Relaxed point defects in Nb2Mo4Hf26C19N13 (P4/mmm)

Each is one defect in a periodic cell, named by the atoms that it adds and removes. Nearby atoms may have rearranged, and its site needn't be the most stable one. Unless it was free, the lattice is the bulk crystal's, which may come from another functional.

One N vacancy (C19Hf26Mo4N12Nb2), relaxed in r2SCAN:
63
Lattice="0 0 9.0937 9.1354 0 0 0 9.1354 0" pbc="T T T"
Mo 2.556 0 0
C 4.568 0 0
Mo 6.579 0 0
C 2.267 2.267 0
Hf 4.568 2.298 0
C 6.868 2.267 0
Mo 0 2.556 0
C 0 4.568 0
Hf 2.298 4.568 0
C 4.568 4.568 0
Hf 6.837 4.568 0
Mo 0 6.579 0
Hf 4.568 6.837 0
C 2.267 6.868 0
C 6.868 6.868 0
C 2.269 0 2.246
C 6.866 0 2.246
Hf 2.206 2.206 2.188
Hf 6.93 2.206 2.188
C 0 2.269 2.246
C 0 6.866 2.246
Hf 2.206 6.93 2.188
Hf 6.93 6.93 2.188
Hf 4.568 0 2.294
N 4.568 2.299 2.29
Hf 0 4.568 2.294
N 2.299 4.568 2.29
Hf 4.568 4.568 2.285
N 6.836 4.568 2.29
N 4.568 6.836 2.29
Nb 0 0 2.41
C 0 0 4.547
Hf 2.291 0 4.547
C 4.568 0 4.547
Hf 6.844 0 4.547
Hf 0 2.291 4.547
N 2.31 2.31 4.547
Hf 4.568 2.291 4.547
N 6.825 2.31 4.547
C 0 4.568 4.547
Hf 2.291 4.568 4.547
C 4.568 4.568 4.547
Hf 6.845 4.568 4.547
Hf 0 6.844 4.547
N 2.31 6.825 4.547
Hf 4.568 6.845 4.547
N 6.825 6.825 4.547
Nb 0 0 6.684
C 2.269 0 6.848
Hf 4.568 0 6.799
C 6.866 0 6.848
C 0 2.269 6.848
N 4.568 2.299 6.804
Hf 0 4.568 6.799
N 2.299 4.568 6.804
Hf 4.568 4.568 6.809
N 6.836 4.568 6.804
N 4.568 6.836 6.804
C 0 6.866 6.848
Hf 2.206 2.206 6.906
Hf 6.93 2.206 6.906
Hf 2.206 6.93 6.906
Hf 6.93 6.93 6.906
